Relaxed structures: Ima2 Ba2In2O5(100) on I-42d CdGeAs2(101)

2 cells of Ba2In2O5(100) on 2 of CdGeAs2(101), with [001] along [010]; the film is strained by +4.3% and +0.0% in the plane and −2.0% along its normal. The learned potential PET-MAD placed the film on the substrate, for up to three pairs of terminations. DFT then relaxed up to 6 Å on each side of the interface, with the rest of the substrate held and the rest of the film rigid, and the same atoms of each slab alone.

The interface (40 As, 24 Ba, 20 Cd, 20 Ge, 24 In and 60 O atoms), relaxed in r2SCAN+rVV10:
188
Lattice="5.96 0 0 0 12.7451 0 0 0 67.2" pbc="T T F"
As 0.977 7.256 7.601
Cd 2.906 5.736 8.081
Cd 2.511 8.999 8.873
As 1.268 11.304 9.128
As 4.722 4.447 9.287
Ge 0.043 6.516 9.722
As 1.612 2.264 10.092
Ge 2.651 0.144 10.28
As 4.61 8.47 10.395
Ge 3.029 4.044 11.047
Ge 5.907 10.433 11.009
As 1.523 5.924 11.595
As 4.539 12.382 11.623
Cd 0.113 1.718 12.269
Cd 2.962 7.969 12.388
As 4.316 3.532 13.041
As 1.303 9.923 13.002
Cd 0 5.48 13.675
Cd 2.98 11.852 13.675
As 1.49 1.129 14.485
As 4.47 7.501 14.485
Ge 2.98 2.99 14.992
Ge 0 9.363 14.992
As 1.661 4.932 15.651
As 4.641 11.304 15.651
Ge 0 0.501 16.309
Ge 2.98 6.873 16.309
As 4.47 2.362 16.817
As 1.49 8.735 16.817
Cd 0 4.384 17.627
Cd 2.98 10.756 17.627
As 4.299 6.325 18.285
As 1.319 12.698 18.285
Cd 2.98 1.894 18.944
Cd 0 8.267 18.944
As 1.49 3.916 19.753
As 4.47 10.288 19.753
Ge 2.98 5.777 20.261
Ge 0 12.15 20.261
As 4.641 1.346 20.919
As 1.661 7.719 20.919
Ge 0 3.288 21.578
Ge 2.98 9.66 21.578
As 4.47 5.149 22.085
As 1.49 11.522 22.085
Cd 2.98 0.798 22.895
Cd 0 7.171 22.895
As 1.319 2.74 23.553
As 4.299 9.112 23.553
Cd 2.98 4.681 24.212
Cd 0 11.054 24.212
As 4.47 0.33 25.021
As 1.49 6.703 25.021
Ge 0 2.192 25.529
Ge 2.98 8.564 25.529
As 4.641 4.133 26.187
As 1.661 10.506 26.187
Ge 0 6.075 26.846
Ge 2.98 12.448 26.846
As 1.49 1.564 27.354
As 4.47 7.937 27.354
Cd 2.98 3.585 28.163
Cd 0 9.958 28.163
As 4.287 11.827 28.831
As 1.299 5.56 28.863
Cd 0.001 0.977 29.413
Cd 2.961 7.519 29.499
As 4.582 3.119 30.12
As 1.459 9.509 30.342
Ge 5.883 5.036 30.831
Ge 3.108 11.218 30.903
As 1.752 0.484 31.295
As 4.561 6.977 31.568
Ge 2.953 2.555 31.782
Ge 0.191 8.733 32.301
As 1.528 4.391 32.558
As 4.415 10.527 32.942
Cd 5.757 0.039 32.989
In 2.818 6.607 33.627
O 1.184 8 33.553
As 4.195 2.18 33.735
Cd 0.571 2.984 34.591
In 2.908 0.28 34.747
O 0.945 0.785 34.71
O 3.203 6.552 35.594
O 0.311 3.904 36.423
Ba 0.147 6.705 36.52
O 5.942 9.675 36.507
O 3.251 12.087 36.451
Ba 3.191 9.43 36.611
Ba 3.236 3.546 36.83
Ba 0.087 12.329 36.843
O 4.659 1.644 38.31
O 1.737 1.673 38.334
O 1.686 7.944 38.389
O 4.633 7.893 38.445
In 0.215 3.24 38.487
In 3.142 0.011 38.603
O 4.629 4.852 38.645
In 0.159 9.578 38.596
O 1.74 4.813 38.748
In 3.148 6.412 38.723
O 1.648 11.171 38.782
O 4.621 11.208 38.891
Ba 0.203 0.169 40.345
Ba 3.18 3.107 40.347
Ba 0.203 6.542 40.345
Ba 3.18 9.48 40.347
O 3.015 0.414 40.807
O 0.039 2.86 40.809
O 3.015 6.787 40.807
O 0.039 9.233 40.809
In 0.351 3.663 42.658
O 2.403 4.108 42.658
O 5.383 5.543 42.658
In 3.331 5.988 42.657
In 0.351 10.035 42.658
O 2.403 10.48 42.658
O 5.383 11.915 42.658
In 3.331 12.361 42.657
O 3.018 0.418 44.506
O 0.036 2.859 44.507
O 3.018 6.79 44.506
O 0.036 9.232 44.507
Ba 0.203 0.174 44.968
Ba 3.18 3.103 44.968
Ba 0.203 6.546 44.968
Ba 3.18 9.476 44.968
O 1.682 4.798 46.594
O 4.665 4.852 46.593
O 1.682 11.171 46.594
O 4.665 11.225 46.593
In 3.155 0.045 46.745
In 0.174 3.232 46.744
In 3.155 6.417 46.745
In 0.174 9.604 46.744
O 4.663 1.612 46.894
O 1.683 1.665 46.896
O 1.683 8.038 46.896
O 4.663 7.985 46.894
Ba 3.183 3.356 48.519
Ba 0.2 6.293 48.522
Ba 3.183 9.728 48.519
Ba 0.2 12.666 48.522
O 0.035 3.601 48.981
O 3.019 6.047 48.983
O 0.035 9.973 48.981
O 3.019 12.419 48.983
In 3.331 0.476 50.833
O 5.383 0.922 50.833
O 2.403 2.356 50.833
In 0.351 2.802 50.832
In 3.331 6.849 50.833
O 5.383 7.294 50.833
O 2.403 8.729 50.833
In 0.351 9.174 50.832
O 0.038 3.604 52.681
O 3.016 6.045 52.682
O 0.038 9.977 52.681
O 3.016 12.418 52.682
Ba 3.183 3.36 53.143
Ba 0.2 6.29 53.142
Ba 3.183 9.733 53.143
Ba 0.2 12.662 53.142
O 4.621 1.611 54.73
O 4.621 7.984 54.73
In 3.156 0.058 54.805
O 1.688 1.634 54.801
In 3.156 6.43 54.805
O 1.688 8.007 54.801
In 0.183 3.307 54.988
In 0.183 9.68 54.988
O 1.713 4.874 55.114
O 4.655 4.94 55.069
O 1.713 11.247 55.114
O 4.655 11.313 55.069
Ba 0.173 0.392 56.683
Ba 0.173 6.765 56.683
Ba 3.243 3.069 56.817
Ba 3.243 9.441 56.817
O 0.001 2.888 57.005
O 0.001 9.261 57.005
O 3.165 0.537 57.494
O 3.165 6.91 57.494
In 3.143 5.652 58.948
In 3.143 12.024 58.948
O 3.105 3.906 59.607
O 3.105 10.278 59.607

The strained slab of Ima2 Ba2In2O5(100) alone (24 Ba, 24 In and 60 O atoms), relaxed in r2SCAN+rVV10:
108
Lattice="5.96 0 0 0 12.7451 0 0 0 38.4" pbc="T T F"
O 2.478 3.917 6.532
O 0.866 0.849 6.921
In 2.451 5.881 6.856
O 1.478 7.55 6.884
In 0.84 2.765 7.042
O 0.081 3.803 8.611
O 3.37 6.15 8.696
Ba 2.729 9.118 8.65
O 0.204 9.752 8.79
Ba 5.944 6.638 8.976
Ba 0.16 12.366 8.953
Ba 3.381 3.417 9.119
O 4.695 1.552 10.597
O 1.744 1.656 10.597
O 1.642 7.956 10.734
In 0.238 3.243 10.815
O 4.589 7.971 10.798
In 3.14 6.377 10.914
In 0.103 9.606 10.85
O 1.708 11.261 10.906
In 3.166 0.049 11.007
O 1.736 4.751 11.033
O 4.673 4.782 11.066
O 4.655 11.29 11.094
Ba 0.205 0.177 12.623
Ba 3.183 3.115 12.626
Ba 0.205 6.55 12.623
Ba 3.183 9.488 12.626
O 3.017 0.423 13.085
O 0.041 2.869 13.088
O 3.017 6.795 13.085
O 0.041 9.241 13.088
In 0.353 3.671 14.937
O 2.405 4.116 14.936
O 5.386 5.551 14.937
In 3.334 5.996 14.936
In 0.353 10.043 14.937
O 2.405 10.489 14.936
O 5.386 11.924 14.937
In 3.334 12.369 14.936
O 3.02 0.426 16.785
O 0.039 2.867 16.786
O 3.02 6.799 16.785
O 0.039 9.24 16.786
Ba 0.206 0.182 17.247
Ba 3.182 3.112 17.247
Ba 0.206 6.555 17.247
Ba 3.182 9.484 17.247
O 1.684 4.806 18.872
O 4.667 4.861 18.872
O 1.684 11.179 18.872
O 4.667 11.233 18.872
In 3.157 0.053 19.024
In 0.176 3.24 19.023
In 3.157 6.426 19.024
In 0.176 9.613 19.023
O 4.665 1.621 19.173
O 1.686 1.673 19.175
O 1.686 8.046 19.175
O 4.665 7.993 19.173
Ba 3.185 3.364 20.798
Ba 0.202 6.302 20.801
Ba 3.185 9.736 20.798
Ba 0.202 12.674 20.801
O 0.037 3.609 21.26
O 3.021 6.055 21.262
O 0.037 9.982 21.26
O 3.021 12.428 21.262
In 3.333 0.485 23.112
O 5.385 0.93 23.111
O 2.406 2.365 23.112
In 0.354 2.81 23.111
In 3.333 6.857 23.112
O 5.385 7.303 23.111
O 2.406 8.737 23.112
In 0.354 9.183 23.111
O 0.04 3.613 24.959
O 3.019 6.054 24.961
O 0.04 9.985 24.959
O 3.019 12.426 24.961
Ba 3.186 3.369 25.422
Ba 0.202 6.298 25.421
Ba 3.186 9.741 25.422
Ba 0.202 12.67 25.421
O 4.623 1.619 27.009
O 4.623 7.992 27.009
In 3.158 0.066 27.084
O 1.69 1.643 27.08
In 3.158 6.439 27.084
O 1.69 8.015 27.08
In 0.185 3.315 27.267
O 4.657 4.948 27.348
In 0.185 9.688 27.267
O 4.657 11.321 27.348
O 1.716 4.883 27.393
O 1.716 11.255 27.393
Ba 0.176 0.401 28.962
Ba 0.176 6.773 28.962
Ba 3.246 3.077 29.096
Ba 3.246 9.449 29.096
O 0.004 2.896 29.284
O 0.004 9.269 29.284
O 3.168 0.545 29.773
O 3.168 6.918 29.773
In 3.145 5.66 31.227
In 3.145 12.032 31.227
O 3.107 3.914 31.886
O 3.107 10.287 31.886
